Relaxed crystal structures

B2OS2 (Cmc21), relaxed in HSE06:
{"group": "Cmc2_1", "cell": {"a": 8.731, "b": 5.613, "c": 5.201}, "sites": [["B", "8b", 0.146, 0.168, 0.28], ["S", "8b", 0.1778, 0.1582, 0.656], ["O", "4a", 0, 0.2469, 0.2164]]}

B2OS2 (P-3m1), relaxed in HSE06:
{"group": "P-3m1", "cell": {"a": 3.074, "c": 8.824}, "sites": [["B", "2c", 0, 0, 0.1534], ["O", "1a", 0, 0, 0], ["S", "2d", "1/3", "2/3", 0.2508]]}

Si2CS2 (I-4m2), relaxed in HSE06:
{"group": "I-4m2", "cell": {"a": 3.234, "c": 17.774}, "sites": [["C", "2a", 0, 0, 0], ["Si", "4f", 0, 0.5, 0.0596], ["S", "4e", 0, 0, 0.3634]]}

Li2BeS2 (I-42d), relaxed in HSE06:
{"group": "I-42d", "cell": {"a": 5.725, "c": 9.52}, "sites": [["Be", "4a", 0, 0, 0], ["S", "8d", 0.1826, 0.25, 0.125], ["Li", "8c", 0, 0, 0.2983]]}

Zn2SiS2 (Imm2), relaxed in HSE06:
{"group": "Imm2", "cell": {"a": 3.829, "b": 19.142, "c": 5.497}, "sites": [["Si", "2a", 0, 0, 0.99], ["Si", "2b", 0, 0.5, 0.7243], ["Zn", "4d", 0, 0.4025, -0.0133], ["Zn", "4d", 0, 0.1973, 0.0241], ["S", "4d", 0, 0.0964, 0.7602], ["S", "4d", 0, 0.2956, 0.7693]]}

Sc2OS2 (Immm), relaxed in HSE06:
{"group": "Immm", "cell": {"a": 3.291, "b": 5.121, "c": 10.366}, "sites": [["Sc", "4i", 0, 0, 0.1436], ["O", "2b", 0, 0.5, 0.5], ["S", "4j", 0.5, 0, 0.3271]]}
